Relaxed crystal structures

Ca2MgPd3 (R-3m), relaxed in r2SCAN:
{"group": "R-3m", "cell": {"a": 5.719, "c": 12.491}, "sites": [["Ca", "6c", 0, 0, 0.3728], ["Pd", "9d", 0.5, 0, 0.5], ["Mg", "3a", 0, 0, 0]]}

Ca2Pd3Zn (R-3m), relaxed in PBEsol:
{"group": "R-3m", "cell": {"a": 5.545, "c": 12.303}, "sites": [["Ca", "6c", 0, 0, 0.3731], ["Pd", "9d", 0.5, 0, 0.5], ["Zn", "3a", 0, 0, 0]]}

Ca2MgPt3 (R-3m), relaxed in r2SCAN:
{"group": "R-3m", "cell": {"a": 5.631, "c": 12.531}, "sites": [["Ca", "6c", 0, 0, 0.3758], ["Pt", "9d", 0.5, 0, 0.5], ["Mg", "3a", 0, 0, 0]]}

Ca2Ga3Al (P-6m2), relaxed in r2SCAN:
{"group": "P-6m2", "cell": {"a": 4.305, "c": 8.639}, "sites": [["Ca", "2g", 0, 0, 0.2479], ["Ga", "1c", "1/3", "2/3", 0], ["Ga", "1e", "2/3", "1/3", 0], ["Ga", "1d", "1/3", "2/3", 0.5], ["Al", "1f", "2/3", "1/3", 0.5]]}

Ca2MgAg3 (R-3m), relaxed in PBEsol:
{"group": "R-3m", "cell": {"a": 5.816, "c": 13.552}, "sites": [["Ca", "6c", 0, 0, 0.3748], ["Ag", "9d", 0.5, 0, 0.5], ["Mg", "3a", 0, 0, 0]]}

LiCa2Pd3 (R-3m), relaxed in PBEsol:
{"group": "R-3m", "cell": {"a": 5.523, "c": 12.366}, "sites": [["Ca", "6c", 0, 0, 0.3747], ["Pd", "9d", 0.5, 0, 0.5], ["Li", "3a", 0, 0, 0]]}

Ca2Pd3Cd (R-3m), relaxed in r2SCAN:
{"group": "R-3m", "cell": {"a": 5.654, "c": 13.026}, "sites": [["Ca", "6c", 0, 0, 0.3748], ["Pd", "9d", 0.5, 0, 0.5], ["Cd", "3a", 0, 0, 0]]}

Ca2Pd3Sb (R-3m), relaxed in PBEsol:
{"group": "R-3m", "cell": {"a": 5.62, "c": 12.959}, "sites": [["Ca", "6c", 0, 0, 0.3752], ["Pd", "9d", 0.5, 0, 0.5], ["Sb", "3a", 0, 0, 0]]}

Ca2MgAl3 (R-3m), relaxed in PBEsol:
{"group": "R-3m", "cell": {"a": 5.749, "c": 13.988}, "sites": [["Ca", "6c", 0, 0, 0.3783], ["Al", "9d", 0.5, 0, 0.5], ["Mg", "3a", 0, 0, 0]]}
